Relaxed structures from a DFT study of Pt on W's site at the 1/2⟨111⟩ screw dislocation in W (Im-3m)

They can include metastable forms and reference structures, such as a clean host or a free molecule. Learned potentials proposed many of the starting structures, and made any amorphous part.

The defect in the dipole's cell (PtW692), relaxed in PBEsol with the first 510 atoms held:
693
Lattice="27.0911 -24.573 1.3645 27.0911 24.573 -1.3645 0 0 8.1959" pbc="T T T"
W 27.739 21.22 -1.048
W 14.846 12.286 -0.56
W 38.057 12.286 -0.622
W 18.725 10.058 -0.394
W 18.725 14.513 -0.394
W 34.188 14.516 -0.444
W 18.73 5.598 -0.292
W 22.596 7.825 -0.271
W 30.321 7.82 -0.297
W 26.46 10.053 -0.285
W 22.595 12.285 -0.315
W 30.324 12.285 -0.341
W 26.46 14.517 -0.285
W 22.596 16.746 -0.27
W 30.321 16.75 -0.297
W 26.457 5.587 -0.202
W 26.457 18.983 -0.201
W 30.312 21.222 -0.164
W 18.73 1.13 -0.056
W 9.648 3.382 -0.082
W 22.593 3.359 -0.137
W 26.447 1.117 -0.048
W 26.448 23.455 -0.047
W 9.663 7.834 0.073
W 18.719 -3.354 0.215
W 14.889 -1.138 0.218
W 13.558 5.616 0.33
W 13.552 10.061 0.293
W 4.501 -1.111 0.377
W 50.966 -1.122 0.412
W 36.767 14.515 0.355
W 14.84 -5.6 0.491
W 8.349 1.134 0.536
W 17.436 7.83 0.506
W 17.432 12.285 0.46
W 32.9 12.285 0.502
W 32.897 16.749 0.546
W 38.052 -10.062 0.614
W 4.494 3.365 0.618
W 21.306 10.056 0.584
W 29.036 10.053 0.603
W 25.172 12.285 0.616
W 21.306 14.514 0.584
W 29.035 14.518 0.603
W 13.577 1.143 0.677
W 17.444 3.369 0.681
W 21.307 5.595 0.679
W 29.031 5.586 0.688
W 25.172 7.822 0.658
W 25.172 16.748 0.659
W 21.307 18.976 0.68
W 29.031 18.985 0.689
W 10.966 -7.831 0.756
W 10.956 -3.378 0.835
W 25.167 3.355 0.781
W 25.166 21.217 0.783
W 21.302 1.125 0.865
W 8.365 5.604 0.854
W 7.092 -5.594 1.009
W 29.011 -3.359 1.044
W 17.446 -1.116 1.026
W 25.157 -1.118 0.955
W 25.147 -18.984 1.107
W 25.147 -5.588 1.108
W 21.292 -3.351 1.072
W 12.257 3.415 1.137
W 12.257 7.837 1.137
W 32.874 -18.973 1.198
W 21.283 -16.751 1.203
W 29.008 -16.746 1.177
W 25.144 -14.517 1.191
W 21.28 -12.286 1.248
W 29.009 -12.286 1.222
W 25.144 -10.054 1.192
W 21.283 -7.821 1.204
W 29.009 -7.825 1.177
W 49.684 -3.36 1.23
W 7.067 -1.116 1.246
W 32.879 -14.514 1.3
W 32.879 -10.059 1.301
W 17.422 -5.593 1.263
W 16.141 10.059 1.327
W 35.477 12.286 1.317
W 16.141 14.512 1.328
W 17.416 -10.056 1.35
W 13.556 -3.378 1.437
W 3.211 1.126 1.408
W 16.149 5.603 1.419
W 35.476 16.746 1.351
W 13.547 -12.287 1.528
W 36.758 -12.287 1.467
W 13.547 -7.831 1.515
W 20.017 7.828 1.501
W 23.884 10.054 1.53
W 31.611 10.053 1.461
W 20.015 12.285 1.454
W 27.748 12.285 1.518
W 23.884 14.516 1.531
W 31.611 14.518 1.461
W 20.017 16.743 1.502
W 10.935 1.141 1.594
W 7.069 3.37 1.591
W 23.882 5.591 1.617
W 27.747 7.82 1.56
W 27.747 16.75 1.561
W 23.882 18.98 1.618
W 31.605 18.983 1.552
W 40.643 -10.062 1.658
W 16.163 1.133 1.737
W 20.019 3.365 1.655
W 27.739 3.351 1.683
W 27.739 21.22 1.684
W 9.673 -5.6 1.781
W 23.876 1.121 1.778
W 27.728 -23.452 1.859
W 20.012 -1.111 1.896
W 27.729 -1.121 1.861
W 10.956 5.617 1.943
W 23.865 -21.221 1.955
W 27.721 -18.98 2.021
W 27.722 -5.591 2.021
W 23.865 -3.352 1.955
W 23.857 -16.751 2.078
W 31.587 -16.744 2.137
W 27.72 -14.516 2.108
W 23.856 -12.286 2.12
W 27.72 -10.055 2.108
W 23.857 -7.821 2.079
W 31.587 -7.828 2.138
W 19.999 -5.588 2.088
W 5.793 -3.355 2.058
W 16.145 -3.365 2.138
W 9.624 -1.138 2.056
W 38.057 12.286 2.11
W 19.993 -14.518 2.177
W 31.589 -12.286 2.185
W 19.993 -10.054 2.177
W 1.929 -1.114 2.218
W 14.85 7.834 2.201
W 14.846 12.286 2.172
W 35.463 -14.513 2.311
W 16.127 -12.286 2.321
W 35.463 -10.06 2.311
W 16.128 -7.826 2.288
W 5.783 1.13 2.329
W 52.247 1.117 2.321
W 18.725 10.058 2.338
W 18.725 14.513 2.338
W 34.188 14.516 2.288
W 14.865 3.382 2.354
W 18.73 5.598 2.44
W 30.321 7.82 2.435
W 26.46 10.053 2.447
W 22.595 12.285 2.417
W 30.324 12.285 2.391
W 26.46 14.517 2.447
W 30.321 16.75 2.435
W 39.348 -12.287 2.501
W 12.256 -10.059 2.502
W 12.257 -5.603 2.502
W 12.258 -1.144 2.499
W 26.457 5.587 2.53
W 22.596 7.825 2.461
W 22.596 16.746 2.462
W 26.457 18.983 2.531
W 9.648 3.382 2.65
W 22.593 3.359 2.595
W 30.312 21.222 2.568
W 18.73 1.13 2.676
W 26.447 1.117 2.684
W 26.448 23.455 2.685
W 22.584 -1.114 2.787
W 9.663 7.834 2.805
W 26.437 -21.217 2.856
W 8.368 -3.366 2.867
W 18.719 -3.354 2.947
W 26.438 -3.355 2.857
W 22.573 -18.986 2.95
W 30.297 -18.976 2.959
W 26.432 -16.749 2.979
W 22.568 -14.518 3.035
W 26.432 -12.285 3.023
W 22.568 -10.053 3.035
W 26.432 -7.823 2.98
W 22.573 -5.587 2.95
W 30.297 -5.596 2.959
W 14.889 -1.138 2.95
W 13.552 10.061 3.025
W 34.168 -16.743 3.132
W 30.298 -14.515 3.054
W 18.704 -12.286 3.137
W 30.298 -10.057 3.055
W 18.707 -7.823 3.093
W 4.501 -1.111 3.109
W 50.966 -1.122 3.144
W 13.558 5.616 3.062
W 36.767 14.515 3.087
W 34.172 -12.286 3.178
W 14.84 -5.6 3.223
W 17.436 7.83 3.238
W 17.432 12.285 3.192
W 32.9 12.285 3.234
W 38.052 -14.512 3.345
W 14.837 -10.058 3.283
W 38.052 -10.062 3.346
W 8.349 1.134 3.268
W 21.306 10.056 3.316
W 29.036 10.053 3.335
W 25.172 12.285 3.348
W 21.306 14.514 3.316
W 29.035 14.518 3.335
W 32.897 16.749 3.278
W 13.577 1.143 3.409
W 4.494 3.365 3.35
W 17.444 3.369 3.413
W 21.307 5.595 3.411
W 29.031 5.586 3.42
W 25.172 7.822 3.39
W 25.172 16.748 3.391
W 21.307 18.976 3.412
W 29.031 18.985 3.421
W 10.966 -7.831 3.488
W 25.167 3.355 3.513
W 25.166 21.217 3.515
W 10.956 -3.378 3.567
W 21.302 1.125 3.597
W 8.365 5.604 3.586
W 7.092 -5.594 3.741
W 25.157 -1.118 3.687
W 29.011 -21.213 3.774
W 25.147 -18.984 3.839
W 25.147 -5.588 3.84
W 21.292 -3.351 3.804
W 29.011 -3.359 3.776
W 17.446 -1.116 3.758
W 32.874 -18.973 3.93
W 21.283 -16.751 3.935
W 29.008 -16.746 3.909
W 25.144 -14.517 3.923
W 25.144 -10.054 3.924
W 21.283 -7.821 3.936
W 29.009 -7.825 3.909
W 12.257 3.415 3.869
W 12.257 7.837 3.869
W 32.879 -14.514 4.032
W 21.28 -12.286 3.98
W 29.009 -12.286 3.954
W 32.879 -10.059 4.033
W 17.422 -5.593 3.995
W 49.684 -3.36 3.962
W 7.067 -1.116 3.978
W 35.477 12.286 4.049
W 17.416 -10.056 4.082
W 3.211 1.126 4.14
W 16.141 10.059 4.059
W 16.141 14.512 4.06
W 35.476 16.746 4.083
W 36.758 -12.287 4.199
W 13.547 -7.831 4.247
W 13.556 -3.378 4.169
W 16.149 5.603 4.151
W 20.017 7.828 4.233
W 31.611 10.053 4.193
W 20.015 12.285 4.186
W 31.611 14.518 4.193
W 20.017 16.743 4.234
W 13.547 -12.287 4.26
W 10.935 1.141 4.326
W 7.069 3.37 4.323
W 23.882 5.591 4.349
W 27.747 7.82 4.292
W 23.884 10.054 4.262
W 27.748 12.285 4.25
W 23.884 14.516 4.263
W 27.747 16.75 4.293
W 31.605 18.983 4.283
W 40.643 -10.062 4.39
W 20.019 3.365 4.387
W 27.739 3.351 4.415
W 23.882 18.98 4.35
W 27.739 21.22 4.416
W 9.673 -5.6 4.513
W 16.163 1.133 4.469
W 23.876 1.121 4.51
W 27.728 -23.452 4.591
W 20.012 -1.111 4.628
W 27.729 -1.121 4.593
W 23.865 -21.221 4.687
W 23.865 -3.352 4.687
W 10.956 5.617 4.675
W 27.721 -18.98 4.753
W 23.857 -16.751 4.81
W 27.72 -14.516 4.84
W 27.72 -10.055 4.84
W 23.857 -7.821 4.811
W 19.999 -5.588 4.82
W 27.722 -5.591 4.753
W 5.793 -3.355 4.79
W 9.624 -1.138 4.788
W 38.057 12.286 4.842
W 31.587 -16.744 4.869
W 19.993 -14.518 4.909
W 23.856 -12.286 4.852
W 31.589 -12.286 4.917
W 19.993 -10.054 4.909
W 31.587 -7.828 4.87
W 16.145 -3.365 4.87
W 14.85 7.834 4.933
W 14.846 12.286 4.904
W 35.463 -14.513 5.043
W 35.463 -10.06 5.043
W 16.128 -7.827 5.02
W 1.929 -1.114 4.95
W 34.188 14.516 5.02
W 16.127 -12.286 5.053
W 5.783 1.13 5.061
W 52.247 1.117 5.053
W 14.865 3.382 5.086
W 18.725 10.058 5.07
W 22.595 12.285 5.149
W 30.324 12.285 5.123
W 18.725 14.513 5.07
W 39.348 -12.287 5.233
W 12.256 -10.059 5.234
W 12.257 -5.603 5.234
W 12.258 -1.144 5.231
W 18.73 5.598 5.172
W 22.596 7.825 5.193
W 30.321 7.82 5.167
W 26.46 10.053 5.179
W 26.46 14.517 5.179
W 22.596 16.746 5.194
W 30.321 16.75 5.167
W 22.593 3.359 5.327
W 26.457 5.587 5.262
W 26.457 18.983 5.263
W 30.312 21.222 5.3
W 18.73 1.13 5.408
W 26.447 1.117 5.416
W 9.648 3.382 5.382
W 26.448 23.455 5.417
W 22.584 -1.114 5.519
W 9.663 7.834 5.537
W 26.437 -21.217 5.588
W 8.368 -3.366 5.599
W 26.438 -3.355 5.589
W 22.573 -18.986 5.682
W 30.297 -18.976 5.691
W 26.432 -16.749 5.711
W 26.432 -7.823 5.712
W 22.573 -5.587 5.682
W 30.297 -5.596 5.691
W 18.719 -3.354 5.679
W 14.889 -1.138 5.682
W 22.568 -14.518 5.767
W 30.298 -14.515 5.786
W 26.432 -12.285 5.755
W 22.568 -10.053 5.767
W 30.298 -10.057 5.786
W 18.707 -7.823 5.825
W 4.501 -1.111 5.841
W 13.558 5.616 5.794
W 13.552 10.061 5.757
W 36.767 14.515 5.819
W 34.168 -16.743 5.864
W 18.704 -12.286 5.869
W 34.172 -12.286 5.91
W 50.966 -1.122 5.876
W 17.432 12.285 5.924
W 14.837 -10.058 6.015
W 14.84 -5.6 5.955
W 8.349 1.134 6
W 17.436 7.83 5.97
W 21.306 10.056 6.048
W 32.9 12.285 5.966
W 21.306 14.514 6.048
W 32.897 16.749 6.01
W 38.052 -14.512 6.077
W 38.052 -10.062 6.078
W 13.577 1.143 6.141
W 4.494 3.365 6.082
W 17.444 3.369 6.145
W 21.307 5.595 6.143
W 25.172 7.822 6.122
W 29.036 10.053 6.067
W 25.172 12.285 6.08
W 29.035 14.518 6.067
W 25.172 16.748 6.123
W 21.307 18.976 6.144
W 10.966 -7.831 6.22
W 25.167 3.355 6.245
W 29.031 5.586 6.152
W 29.031 18.985 6.153
W 25.166 21.217 6.247
W 10.956 -3.378 6.299
W 21.302 1.125 6.329
W 8.365 5.604 6.318
W 25.157 -1.118 6.419
W 29.011 -21.213 6.506
W 7.092 -5.594 6.473
W 21.292 -3.351 6.536
W 29.011 -3.359 6.508
W 17.446 -1.116 6.49
W 25.147 -18.984 6.571
W 29.008 -16.746 6.641
W 29.009 -7.825 6.641
W 25.147 -5.588 6.572
W 12.257 3.415 6.601
W 12.257 7.837 6.601
W 32.874 -18.973 6.662
W 21.283 -16.751 6.667
W 25.144 -14.517 6.655
W 21.28 -12.286 6.712
W 29.009 -12.286 6.686
W 25.144 -10.054 6.655
W 21.283 -7.821 6.668
W 17.422 -5.593 6.727
W 49.684 -3.36 6.693
W 7.067 -1.116 6.71
W 32.879 -14.514 6.764
W 17.416 -10.056 6.814
W 32.879 -10.059 6.765
W 16.141 10.059 6.791
W 35.477 12.286 6.781
W 16.141 14.512 6.792
W 35.476 16.746 6.815
W 36.758 -12.287 6.931
W 13.556 -3.378 6.901
W 3.211 1.126 6.872
W 16.149 5.603 6.883
W 31.611 10.053 6.925
W 20.015 12.285 6.918
W 31.611 14.518 6.926
W 13.547 -12.287 6.992
W 13.547 -7.831 6.979
W 20.017 7.828 6.965
W 27.747 7.82 7.024
W 23.884 10.054 6.994
W 27.748 12.285 6.982
W 23.884 14.516 6.995
W 20.017 16.743 6.966
W 27.747 16.75 7.025
W 31.605 18.983 7.016
W 40.643 -10.062 7.122
W 10.935 1.141 7.058
W 7.069 3.37 7.055
W 20.019 3.365 7.119
W 27.739 3.351 7.147
W 23.882 5.591 7.081
W 23.882 18.98 7.082
W 9.673 -5.6 7.245
W 16.163 1.133 7.201
W 23.876 1.121 7.242
W 27.728 -23.452 7.323
W 27.729 -1.121 7.325
W 23.865 -21.221 7.419
W 23.865 -3.352 7.419
W 20.012 -1.111 7.36
W 10.956 5.617 7.407
W 27.721 -18.98 7.485
W 23.857 -16.751 7.542
W 23.857 -7.821 7.543
W 27.722 -5.591 7.485
W 5.793 -3.355 7.522
W 9.624 -1.138 7.52
W 31.587 -16.744 7.601
W 19.993 -14.518 7.641
W 27.72 -14.516 7.572
W 23.856 -12.286 7.584
W 31.589 -12.286 7.649
W 19.993 -10.054 7.641
W 27.72 -10.055 7.572
W 31.587 -7.828 7.602
W 19.999 -5.588 7.552
W 16.145 -3.365 7.602
W 1.929 -1.114 7.682
W 14.85 7.834 7.665
W 35.463 -14.513 7.775
W 16.127 -12.286 7.785
W 35.463 -10.06 7.775
W 16.128 -7.827 7.752
W 5.783 1.13 7.793
W 52.247 1.117 7.785
W 14.865 3.382 7.819
W 39.348 -12.287 7.966
W 12.256 -10.059 7.966
W 12.257 -5.603 7.966
W 12.258 -1.144 7.963
W 26.437 -21.217 8.32
W 8.368 -3.366 8.331
W 26.438 -3.355 8.321
W 22.584 -1.114 8.251
W 22.573 -18.986 8.414
W 30.297 -18.976 8.423
W 26.432 -16.749 8.443
W 26.432 -7.823 8.444
W 22.573 -5.587 8.414
W 30.297 -5.596 8.423
W 22.568 -14.518 8.499
W 30.298 -14.515 8.518
W 26.432 -12.285 8.487
W 22.568 -10.053 8.499
W 30.298 -10.057 8.519
W 34.168 -16.743 8.596
W 18.704 -12.286 8.601
W 34.172 -12.286 8.642
W 18.707 -7.823 8.557
W 14.837 -10.058 8.748
W 38.052 -14.512 8.809
W 29.011 -21.213 9.238
W 34.189 10.055 -0.437
W 30.308 3.35 -0.155
W 44.513 5.588 -0.123
W 40.683 3.325 0.009
W 34.165 -3.366 0.243
W 40.635 7.816 0.155
W 47.111 -3.368 0.277
W 38.059 -1.075 0.278
W 43.263 -1.135 0.316
W 36.769 10.054 0.364
W 47.11 1.108 0.508
W 36.759 5.587 0.46
W 38.048 -5.602 0.581
W 32.897 7.822 0.557
W 32.874 3.352 0.72
W 43.254 3.351 0.716
W 47.091 5.588 0.712
W 41.938 -7.831 0.831
W 36.676 1.137 0.782
W 29.018 1.112 0.859
W 43.217 7.82 0.916
W 41.953 -3.37 0.97
W 32.873 -1.132 0.984
W 45.82 -5.602 1.064
W 39.348 10.053 1.142
W 32.878 -5.598 1.205
W 39.343 5.574 1.162
W 17.413 -14.52 1.349
W 36.754 -3.35 1.296
W 45.825 -1.135 1.278
Pt 39.3 1.268 1.307
W 36.757 -7.829 1.44
W 41.992 1.115 1.425
W 49.677 1.113 1.413
W 35.475 7.825 1.371
W 45.815 3.349 1.552
W 35.428 3.363 1.559
W 31.602 5.588 1.565
W 40.646 -5.604 1.689
W 31.584 1.109 1.761
W 41.92 5.57 1.839
W 44.525 -7.831 1.866
W 35.441 -1.126 1.938
W 41.926 10.053 1.918
W 31.587 -3.366 1.992
W 44.535 -3.369 2.023
W 40.646 -1.085 1.976
W 38.058 7.819 2.142
W 35.461 -5.596 2.228
W 48.398 -1.129 2.219
W 44.545 1.106 2.338
W 37.963 3.371 2.331
W 34.19 10.054 2.295
W 48.384 3.35 2.427
W 34.175 5.593 2.405
W 39.347 -7.832 2.501
W 39.357 -3.383 2.501
W 30.308 3.35 2.578
W 44.509 5.587 2.608
W 34.137 1.113 2.656
W 43.237 -5.601 2.771
W 30.301 -1.128 2.784
W 40.618 3.326 2.774
W 40.636 7.817 2.885
W 34.165 -3.365 2.972
W 47.11 -3.368 3.008
W 38.034 -1.12 3.016
W 43.247 -1.135 3.035
W 18.705 -16.753 3.086
W 34.171 -7.828 3.137
W 36.768 10.055 3.096
W 47.108 1.108 3.237
W 36.747 5.608 3.198
W 38.05 -5.601 3.309
W 32.896 7.824 3.29
W 43.238 3.354 3.449
W 47.089 5.588 3.443
W 36.669 1.124 3.515
W 32.874 3.352 3.455
W 41.939 -7.832 3.562
W 29.018 1.112 3.592
W 43.215 7.817 3.646
W 41.953 -3.371 3.694
W 32.871 -1.132 3.718
W 45.82 -5.602 3.796
W 32.877 -5.598 3.937
W 39.341 5.581 3.892
W 39.348 10.054 3.874
W 36.744 -3.371 4.029
W 45.829 -1.137 4.008
W 17.414 -14.519 4.081
W 49.677 1.113 4.145
W 39.275 1.152 4.07
W 35.477 7.824 4.105
W 36.757 -7.83 4.172
W 41.988 1.121 4.188
W 35.439 3.362 4.295
W 45.812 3.351 4.282
W 31.603 5.589 4.297
W 40.649 -5.61 4.423
W 31.586 1.109 4.496
W 44.525 -7.831 4.598
W 41.927 5.581 4.566
W 31.586 -3.366 4.724
W 35.436 -1.137 4.678
W 40.674 -1.132 4.696
W 41.925 10.052 4.651
W 44.535 -3.372 4.752
W 48.395 -1.129 4.95
W 38.059 7.823 4.877
W 35.461 -5.598 4.961
W 38.028 3.363 5.03
W 34.189 10.055 5.027
W 44.552 1.104 5.061
W 34.177 5.594 5.14
W 39.347 -7.833 5.233
W 39.351 -3.399 5.231
W 48.384 3.35 5.158
W 30.309 3.35 5.311
W 44.514 5.59 5.339
W 34.156 1.109 5.391
W 43.237 -5.605 5.503
W 30.301 -1.128 5.516
W 40.666 3.36 5.511
W 40.636 7.82 5.615
W 34.166 -3.368 5.708
W 47.112 -3.369 5.741
W 38.028 -1.145 5.733
W 18.705 -16.751 5.818
W 43.275 -1.151 5.765
W 36.77 10.053 5.828
W 34.171 -7.828 5.868
W 36.764 5.583 5.931
W 38.049 -5.608 6.042
W 47.11 1.108 5.969
W 32.897 7.823 6.022
W 36.727 1.126 6.242
W 32.88 3.351 6.185
W 43.251 3.356 6.18
W 47.09 5.589 6.175
W 41.939 -7.833 6.295
W 29.018 1.112 6.324
W 41.959 -3.382 6.428
W 32.871 -1.134 6.45
W 43.216 7.82 6.379
W 45.82 -5.602 6.529
W 39.351 5.579 6.629
W 39.349 10.054 6.607
W 32.877 -5.598 6.67
W 45.829 -1.136 6.743
W 17.413 -14.519 6.812
W 36.748 -3.368 6.77
W 39.353 1.1 6.773
W 35.477 7.823 6.836
W 36.756 -7.831 6.905
W 42.031 1.098 6.902
W 49.677 1.113 6.877
W 45.819 3.35 7.014
W 35.451 3.359 7.021
W 31.603 5.587 7.029
W 40.647 -5.606 7.156
W 31.586 1.108 7.226
W 44.525 -7.831 7.33
W 41.938 5.598 7.304
W 40.697 -1.181 7.409
W 35.454 -1.131 7.409
W 41.926 10.054 7.383
W 31.587 -3.366 7.457
W 44.537 -3.373 7.488
W 38.06 7.818 7.606
W 35.462 -5.594 7.693
W 48.396 -1.129 7.682
W 44.557 1.106 7.798
W 38.042 3.345 7.778
W 48.385 3.35 7.891
W 34.179 5.59 7.869
W 39.347 -7.833 7.966
W 39.341 -3.392 7.963
W 34.145 1.112 8.114
W 43.237 -5.602 8.236
W 30.299 -1.128 8.248
W 18.705 -16.751 8.55
W 34.17 -7.828 8.601
